Relaxed crystal structures

CuPd4O5 (P42/m), relaxed in r2SCAN+U:
{"group": "P4_2/m", "cell": {"a": 6.764, "c": 5.314}, "sites": [["Cu", "2d", 0, 0.5, 0.5], ["Pd", "4j", 0.1006, 0.2024, 0], ["Pd", "4j", 0.3024, 0.6049, 0], ["O", "2e", 0, 0, 0.25], ["O", "8k", 0.4052, 0.8052, 0.2469]]}

CuPd3O4 (Pnnm), relaxed in r2SCAN+U:
{"group": "Pnnm", "cell": {"a": 8.534, "b": 4.265, "c": 5.304}, "sites": [["Cu", "2a", 0, 0, 0], ["Pd", "2d", 0, 0.5, 0.5], ["Pd", "4g", 0.2478, 0.4955, 0], ["O", "8h", 0.1218, 0.2426, 0.2464]]}
